Relaxed structures: amorphous La80Mg12Sr8 oxynitride with 6% N

A learned potential made each cell by melting and quenching, and DFT then relaxed it at 0 K.

A cell of the glass, with its volume free (La33Mg5N3O53Sr3), relaxed in r2SCAN+rVV10:
97
Lattice="11.758 0 0 0 11.758 0 0 0 11.758" pbc="T T T"
O 4.972 6.721 0.035
O 8.182 10.403 0.362
La 0.869 2.731 0.452
O 7.84 5.514 0.473
O 11.208 10.141 0.585
O 6.111 1.167 0.749
La 7.622 2.819 0.785
O 9.942 1.579 0.942
La 2.926 10.923 0.88
La 2.683 6.411 1.125
La 10.112 6.007 1.187
Mg 9.62 9.64 1.601
O 2.541 8.774 2.037
La 6.237 6.273 2.107
La 6.52 11.061 2.076
O 0.555 6.152 2.225
O 10.04 4.027 2.532
N 1.851 2.585 2.592
O 6.467 3.829 2.557
O 9.938 7.987 2.551
O 6.397 8.622 2.609
O 4.033 11.386 2.844
O 4.024 5.708 2.9
O 8.728 10.611 3.054
La 10.149 0.734 3.208
La 0.552 8.428 3.332
La 4.381 3.359 3.431
La 0.354 4.147 3.673
O 0.309 10.849 3.666
La 4.269 9.272 3.929
O 8.123 1.494 4.011
La 2.085 0.805 4.111
O 7.483 6.211 4.162
La 8.211 8.526 4.223
La 8.363 3.935 4.25
O 11.576 1.705 4.828
Mg 3.603 6.245 4.771
O 1.939 7.217 4.817
O 6.215 10.399 4.939
Mg 7.641 0.01 5.266
O 3.889 1.954 5.261
O 4.683 4.736 5.341
O 10.444 4.695 5.541
O 2.78 10.332 5.457
O 1.515 4.118 5.71
O 4.729 7.691 5.694
O 11.379 8.522 5.844
La 0.162 10.808 6.001
O 9.433 10.83 5.987
O 7.603 4.135 6.433
La 0.393 6.23 6.429
La 6.353 6.076 6.501
O 8.026 7.934 6.524
La 4.421 0.169 6.697
La 0.095 2.695 6.944
O 1.595 0.759 6.971
Sr 2.838 8.412 7.005
La 3.47 3.73 7.062
N 6.888 0.405 7.238
Mg 9.396 4.482 7.251
La 6.44 9.457 7.445
O 9.545 2.505 7.642
O 2.443 6.013 7.626
La 9.874 8.679 7.718
La 9.115 0.251 7.97
La 6.869 2.698 8.175
O 11.241 4.658 8.246
O 4.261 10.059 8.228
O 5.333 4.585 8.301
O 11.519 7.294 8.639
O 11.36 10.456 8.566
O 4.567 1.589 8.683
O 8.591 5.221 8.949
O 2.144 3.135 8.972
O 8.252 9.998 9.115
N 6.14 7.876 9.184
La 1.731 0.45 9.289
La 1.414 5.306 9.617
Mg 10.238 6.078 9.634
O 8.297 1.334 10.042
Sr 9.918 3.204 9.96
La 6.504 5.644 10.145
O 11.6 1.454 10.157
Sr 6.199 0.065 10.276
La 4.13 8.576 10.302
La 0.288 8.842 10.514
O 2.171 10.212 10.482
La 4.054 2.875 10.598
O 6.364 3.333 10.617
O 2.05 7.338 10.758
O 9.778 7.644 10.813
La 7.667 8.555 10.91
O 11.179 4.944 11.1
La 9.977 11.736 11.124
O 2.565 1.257 11.432
O 2.508 4.34 11.617
O 5.023 10.19 11.74

A cell of the glass, with its volume free (La34Mg5N4O54Sr4), relaxed in r2SCAN+rVV10:
101
Lattice="12.1016 0 0 0 12.1016 0 0 0 12.1016" pbc="T T T"
Sr 5.095 3.776 0.033
Sr 4.551 7.688 0.17
La 11.192 5.405 0.34
O 9.717 9.948 0.405
O 5.487 11.589 0.404
O 8.17 0.404 0.469
O 1.106 3.869 0.995
O 10.882 1.03 1.156
La 3.267 11.86 1.318
O 7.306 3.281 1.425
O 4.426 2.001 1.614
Sr 11.061 8.486 1.733
O 10.259 3.719 1.813
La 7.302 6.038 1.795
O 6.529 8.236 1.756
O 3.676 9.541 1.806
O 0.729 10.391 1.778
O 3.466 6.39 1.855
La 6.485 1.012 1.955
Mg 1.972 5.177 2.173
O 9.372 6.772 2.312
La 9.648 11.541 2.418
O 0.438 6.436 2.47
La 0.107 2.369 2.561
Mg 8.687 3.121 2.803
La 1.994 8.361 2.75
N 1.951 0.886 2.865
La 5.468 9.649 3.221
O 7.528 10.772 3.168
O 8.496 1.296 3.51
Mg 0.871 11.392 3.508
Mg 4.156 6.003 3.657
O 10.176 9.577 3.73
La 3.59 2.096 3.872
O 2.83 4.467 3.901
O 5.124 0.037 3.983
La 10.794 5.553 3.984
O 11.299 0.229 4.171
O 6.074 5.968 4.214
La 8.361 8.462 4.349
O 9.081 3.972 4.446
O 3.561 7.782 4.441
O 11.95 3.442 4.615
O 1.174 9.779 4.694
La 7.288 0.052 5.304
O 9.053 6.554 5.367
La 10.116 2.024 5.466
O 6.317 9.467 5.605
La 11.066 10.505 5.772
O 3 1.282 5.945
La 7.542 4.764 5.891
N 0.089 6.236 5.927
La 1.496 4.465 5.989
O 7.548 2.328 6.159
La 1.711 8.025 6.33
La 5.042 7.475 6.355
La 4.133 11.253 6.448
O 9.284 9.079 6.509
O 9.335 12.044 6.558
O 3.162 5.973 6.982
La 10.302 7.064 7.297
N 3.607 9.118 7.332
O 11.272 2.195 7.457
O 0.168 11.435 7.514
O 6.125 12.035 7.504
La 1.458 1.274 7.56
O 9.105 5.082 7.874
O 6.295 4.401 8.012
La 7.469 9.64 8.128
La 6.94 2.094 8.35
O 2.03 3.393 8.396
O 0.229 8.136 8.423
O 5.997 7.518 8.503
O 3.117 11.934 8.464
La 4.045 4.505 8.68
La 10.349 0.219 8.85
La 10.635 3.76 9.088
Sr 1.633 10.122 9.097
O 8.803 7.799 9.201
Mg 4.556 8.751 9.162
O 8.895 2.062 9.561
La 7.56 5.912 9.661
O 8.717 10.745 9.697
O 5.119 2.372 9.979
O 5.824 10.084 9.968
La 1.433 6.8 10.128
La 4.592 0.085 10.171
O 11.695 10.848 10.166
O 0.181 4.759 10.416
O 3.115 8.405 10.403
La 10.475 8.926 10.422
O 11.633 1.805 10.523
O 3.233 4.868 10.758
La 1.644 3.045 10.956
O 9.369 4.664 10.994
O 2.418 0.459 11.344
N 11.913 7.503 11.578
O 6.345 5.918 11.764
La 7.477 10.438 11.784
La 9.313 2.359 11.965
La 0.187 11.851 12.023

A cell of the glass, with its volume free (La33Mg5N3O53Sr3), relaxed in r2SCAN+rVV10:
97
Lattice="11.8146 0 0 0 11.8146 0 0 0 11.8146" pbc="T T T"
O 7.663 6.762 0.07
La 11.421 10.413 0.224
O 7.713 2.028 0.323
La 2.35 1.384 0.48
O 9.57 8.915 0.521
N 1.298 3.459 0.753
La 3.187 4.946 0.831
Sr 4.98 10.825 0.934
La 2.365 8.301 1.016
O 2.193 10.856 1.119
La 9.946 6.856 1.569
O 4.616 7.193 1.609
Sr 5.797 2.173 1.912
La 6.439 5.726 1.991
La 8.106 10.144 1.959
O 10.222 11.358 1.98
La 9.301 1.713 2.133
O 8.623 4.195 2.065
O 1.731 6.032 2.294
O 11.708 8.67 2.264
La 0.304 4.005 2.671
O 4.671 4.193 2.83
O 4.304 0.473 2.918
O 7.416 0.454 2.973
O 0.725 1.396 3.11
O 8.118 6.954 3.153
O 6.195 9.607 3.235
O 2.584 8.925 3.318
Mg 10.943 10.121 3.422
La 2.251 11.392 3.507
O 10.975 5.913 3.596
La 4.514 8.093 4.002
Mg 5.616 11.312 4.038
La 0.896 7.428 4.085
O 9.184 9.984 4.201
O 9.634 2.092 4.259
La 9.036 4.721 4.578
O 1.322 3.766 4.78
La 3.566 4.026 4.847
La 7.804 8.326 4.985
O 0.304 10.03 4.97
O 3.216 6.436 5.128
O 4.071 10.374 5.226
La 8.405 0.122 5.422
La 11.787 1.763 5.376
O 6.223 0.001 5.85
O 2.119 0.654 5.918
O 10.576 3.859 6.094
O 5.77 7.62 6.145
Mg 4.309 0.446 6.232
O 9.261 6.976 6.161
O 4.51 2.445 6.416
N 7.647 4.2 6.386
La 2.101 9.978 6.544
La 0.504 5.119 6.72
O 0.737 7.549 6.717
O 10.014 0.816 6.953
La 10.486 8.886 7.04
O 8.284 9.749 6.96
Mg 6.102 3.254 7.24
O 2.677 4.527 7.219
La 3.984 6.473 7.37
Sr 5.737 9.79 7.486
La 7.485 6.196 7.706
La 9.228 3.057 7.829
La 2.637 2.234 7.94
O 0.385 2.522 8.03
O 3.775 11.575 8.084
O 3.225 8.553 8.289
O 0.665 10.184 8.335
O 5.454 4.926 8.372
O 6.969 2.236 8.819
La 11.261 0.339 8.887
O 0.171 5.454 9.051
O 6.498 7.999 9.144
O 8.834 5.025 9.171
O 10.28 7.906 9.159
La 1.225 7.562 9.29
Mg 10.308 6.086 9.778
La 2.779 10.56 9.924
O 9.928 2.246 10.119
O 2.764 2.944 10.179
La 5.103 3.104 10.188
O 9.756 10.973 10.227
La 7.933 0.686 10.395
La 0.278 3.562 10.436
La 8.418 8.857 10.36
O 1.042 0.42 10.612
O 2.853 6.542 10.91
La 5.232 7.177 10.885
O 1.077 8.974 11.004
O 4.088 9.229 11.267
La 8.294 4.272 11.388
O 10.485 5.33 11.596
O 7.157 10.553 11.604
O 4.628 1.204 11.706
N 5.672 4.584 11.793

A cell of the glass, with its volume free (La34Mg5N4O53Sr3), relaxed in r2SCAN+rVV10:
99
Lattice="12.0166 0 0 0 12.0166 0 0 0 12.0166" pbc="T T T"
O 4.789 11.6 0.109
La 9.763 5.829 0.513
O 8.05 4.289 0.607
O 7.393 10.52 0.558
O 2.742 9.567 1.023
Mg 6.462 3.17 1.099
La 11.847 2.557 1.212
O 1.227 4.311 1.164
O 9.15 8.002 1.183
O 11.105 10.476 1.162
O 5.194 7.762 1.266
O 0.887 7.556 1.641
La 9.069 11.963 1.585
N 1.735 1.083 1.799
La 3.382 3.639 1.918
O 5.56 4.785 1.88
O 7.307 1.625 2.126
La 5.203 0.432 2.242
O 10.559 4.637 2.388
Mg 10.291 9.029 2.425
La 1.139 10.918 2.361
La 6.959 8.895 2.474
La 3.198 7.808 2.626
O 10.247 1.596 2.838
La 0.297 5.96 3.206
La 8.755 3.476 3.312
O 8.861 10.186 3.294
N 4.124 2.148 3.544
O 2.901 5.443 3.505
N 5.677 10.621 3.624
O 7.694 6.969 3.725
La 5.841 5.727 3.957
O 11.058 8.087 3.979
O 2.442 9.492 3.995
O 4.764 7.84 4.575
O 0.482 11.419 4.615
La 2.595 0.93 4.849
O 6.814 3.857 4.877
Mg 4.221 9.82 4.881
La 7.524 11.465 4.904
La 11.086 1.263 5.06
Mg 5.347 2.556 5.067
O 9.863 3.298 5.263
O 0.681 5.883 5.46
La 8.934 7.961 5.539
La 0.551 9.093 5.46
O 0.976 2.461 5.764
La 2.522 4.496 5.785
O 6.361 1.145 5.909
O 9.234 0.558 6.192
O 3.536 11.207 6.336
O 3.804 2.362 6.441
Mg 4.986 7.255 6.428
O 7.805 9.943 6.563
Sr 8.053 2.634 6.813
O 10.634 9.281 6.786
Sr 11.15 4.578 6.867
O 6.899 7.201 6.933
O 4.059 5.656 6.956
O 9.827 6.585 7.177
La 4.948 0.673 7.638
O 1.316 8.481 7.707
O 4.232 8.509 7.684
La 9.653 11.041 7.859
Sr 1.375 2.038 8.228
La 6.379 9.178 8.343
O 11.531 0.424 8.379
O 1.375 4.493 8.365
O 9.254 3.946 8.469
La 2.718 10.174 8.517
La 8.033 6.001 8.617
La 11.246 7.781 8.651
La 2.839 6.7 8.765
O 6.714 1.794 9.091
O 3.446 1.483 9.289
O 5.016 10.841 9.369
O 7.952 10.618 9.495
La 4.844 3.378 9.783
O 10.808 9.693 9.967
O 6.821 4.654 10.08
O 0.681 6.813 10.293
O 9.446 6.953 10.258
O 2.973 8.553 10.27
O 6.581 7.934 10.419
La 8.761 3.112 10.508
O 3.804 5.407 10.602
O 1.591 11.027 10.588
La 11.504 11.991 10.579
La 6.685 0.133 10.766
La 0.981 4.575 10.752
O 0.804 2.032 10.897
La 8.767 9.061 11.146
O 9.284 0.898 11.416
O 10.788 4.057 11.373
La 2.871 0.842 11.528
La 1.008 8.741 11.638
La 4.63 9.41 11.606
La 5.809 5.969 11.789
N 4.88 2.546 11.953

A cell of the glass, with its volume free (La33Mg5N3O54Sr4), relaxed in r2SCAN+rVV10:
99
Lattice="12.049 0 0 0 12.049 0 0 0 12.049" pbc="T T T"
La 2.017 0.544 0.002
La 9.982 0.337 0.111
O 7.991 4.328 0.334
La 0.485 3.863 0.722
La 3.723 9.608 0.788
La 3.4 6.282 0.945
La 5.978 0.505 1.073
O 8.091 11.241 1.067
Mg 6.348 3.628 1.209
O 8.561 7.304 1.289
O 5.219 7.882 1.528
O 10.534 5.013 1.71
O 10.416 1.901 1.831
O 1.792 2.153 1.84
Sr 0.223 9.657 1.886
Mg 9.08 3.474 1.993
O 5.075 4.765 2.048
O 2.132 11.189 1.983
O 1.823 5.116 2.142
O 7.365 2.159 2.25
O 2.31 8.152 2.294
Sr 7.353 9.281 2.383
O 5.164 10.611 2.417
O 4.612 1.519 2.933
La 0.327 0.974 3.215
La 9.563 6.363 3.334
O 10.921 11.245 3.255
La 3.262 3.643 3.351
O 11.114 8.171 3.418
O 8.33 4.32 3.735
La 9.046 0.635 3.782
La 1.051 6.654 3.777
La 3.545 11.741 3.772
Mg 6.177 2.141 3.867
Sr 4.364 8.345 3.894
La 6.118 5.491 4.133
O 8.283 10.492 4.229
O 3.868 6.09 4.393
O 6.824 7.769 4.416
O 10.944 1.84 4.792
O 1.677 4.26 4.884
O 5.261 3.451 4.977
O 1.572 11.947 5.047
La 10.328 9.774 5.122
O 7.038 1.054 5.232
O 11.07 5.952 5.184
O 4.39 10.289 5.439
O 1.466 7.776 5.691
La 6.705 10.776 5.89
La 11.779 3.833 5.981
Mg 7.483 7.405 6.211
La 8.223 3.286 6.252
O 7.366 5.462 6.344
O 9.613 11.741 6.332
Sr 2.759 5.723 6.614
La 11.934 0.425 6.683
O 9.161 8.307 6.698
La 2.37 9.695 6.835
La 11.535 7.356 7.096
La 4.766 2.527 7.153
O 12.039 9.903 7.212
O 0.842 2.361 7.404
O 10.002 2.838 7.531
O 6.313 7.776 7.788
O 0.426 5.38 7.87
O 7.042 10.949 8.106
N 6.827 3.047 8.184
O 4.174 4.463 8.16
O 2.48 7.525 8.256
La 6.35 5.475 8.533
La 8.946 0.331 8.57
N 3.487 10.254 8.777
O 11.348 0.33 8.924
La 8.251 8.698 8.969
O 4.039 1.652 9.111
La 11.664 2.816 9.333
La 4.316 8.267 9.387
La 5.081 11.74 9.544
O 11.264 7.822 9.553
La 11.672 10.207 9.728
La 1.143 6.458 9.925
O 8.034 6.523 10.029
N 9.398 10.519 10.116
La 3.766 3.552 10.443
La 7.478 2.754 10.521
O 9.65 1.971 10.555
O 5.196 5.585 10.75
O 7.137 0.433 10.794
O 11.496 4.842 10.831
O 6.443 9.137 10.857
O 1.296 2.381 10.997
O 2.894 7.935 11.298
Mg 7.701 10.62 11.262
O 2.226 5.011 11.427
La 9.721 5.929 11.645
O 4.191 11.678 11.769
O 5.478 2.602 11.853
O 0.027 11.236 11.948
La 6.626 6.906 12.009

A cell of the glass, with its volume free (La33Mg5N3O53Sr3), relaxed in r2SCAN+rVV10:
97
Lattice="11.8138 0 0 0 11.8138 0 0 0 11.8138" pbc="T T T"
Mg 5.942 7.701 0.001
La 1.08 0.442 0.263
O 11.316 2.397 0.509
La 8.82 9.678 0.541
O 5.24 5.844 0.6
La 9.342 1.345 0.989
O 10.768 11.237 0.98
O 7.348 11.536 1.075
La 9.35 6.048 1.215
N 7.51 7.805 1.408
O 1.557 7.17 1.495
O 7.728 4.372 1.638
O 10.573 8.119 1.814
La 3.91 3.278 1.935
O 2.118 1.801 1.982
La 3.076 8.792 2.142
O 1.713 10.772 2.072
O 4.961 1.321 2.833
O 10.81 4.973 2.775
La 6.11 6.276 2.771
La 0.331 2.933 2.999
O 9.857 1.835 3.148
O 2.12 4.495 3.142
La 11.296 10.187 3.084
O 8.84 10.176 3.161
La 6.555 11.023 3.197
Mg 8.651 8.18 3.327
O 4.421 10.196 3.417
O 5.016 4.323 3.606
La 0.321 6.792 3.591
La 2.91 0.263 3.697
O 8.324 6.238 3.726
O 4.065 7.267 3.693
La 8.911 3.908 3.816
O 1.422 8.932 4.157
O 6.939 8.614 4.645
O 10.138 8.141 4.783
O 1.106 1.541 4.936
Sr 5.851 2.515 5.002
La 3.346 5.262 4.985
O 11.027 10.879 5.246
O 6.753 11.782 5.344
La 4.692 8.869 5.432
O 10.397 3.373 5.622
O 7.432 4.252 5.569
La 8.735 10.162 5.668
O 0.974 6.05 5.771
La 7.624 6.663 5.924
O 3.39 11.223 6.011
O 3.802 3.236 6.142
La 10.853 1.129 6.187
O 5.23 6.612 6.306
La 1.349 9.917 6.338
Mg 11.442 4.751 6.511
Mg 10.461 7.666 6.654
La 5.285 0.142 7.317
La 1.99 2.075 7.303
N 9.875 5.825 7.343
O 8.665 8.442 7.348
La 8.59 3.858 7.503
O 9.3 11.479 7.549
O 6.71 2.097 7.586
O 5.643 9.541 7.571
O 0.608 11.801 7.641
O 11.756 8.628 7.752
O 0.86 4.072 7.904
O 2.925 8.471 7.928
Sr 4.973 3.755 8.21
La 1.469 6.539 8.218
O 3.838 1.589 8.53
La 5.115 7.193 8.571
O 10.139 2.417 8.67
O 6.966 5.178 8.791
La 7.488 9.773 9.009
O 3.508 5.668 9.15
La 11.007 10.463 9.099
La 8.27 1.146 9.188
La 8.978 6.757 9.398
O 6.025 11.556 9.649
La 3.37 10.015 9.92
La 11.559 3.643 10.127
N 6.856 7.935 10.055
O 1.405 2.125 10.176
Mg 3.274 1.89 10.336
O 0.675 6.162 10.416
O 9.079 11.204 10.388
O 10.077 8.538 10.553
O 1.14 10.07 10.553
O 9.243 5.026 10.919
O 3.415 0.116 11.231
O 7.528 2.144 11.197
La 6.813 4.352 11.289
O 4.599 2.974 11.36
Sr 2.997 5.924 11.526
O 3.96 8.398 11.461
La 5.682 0.73 11.72
La 0.266 8.127 11.651
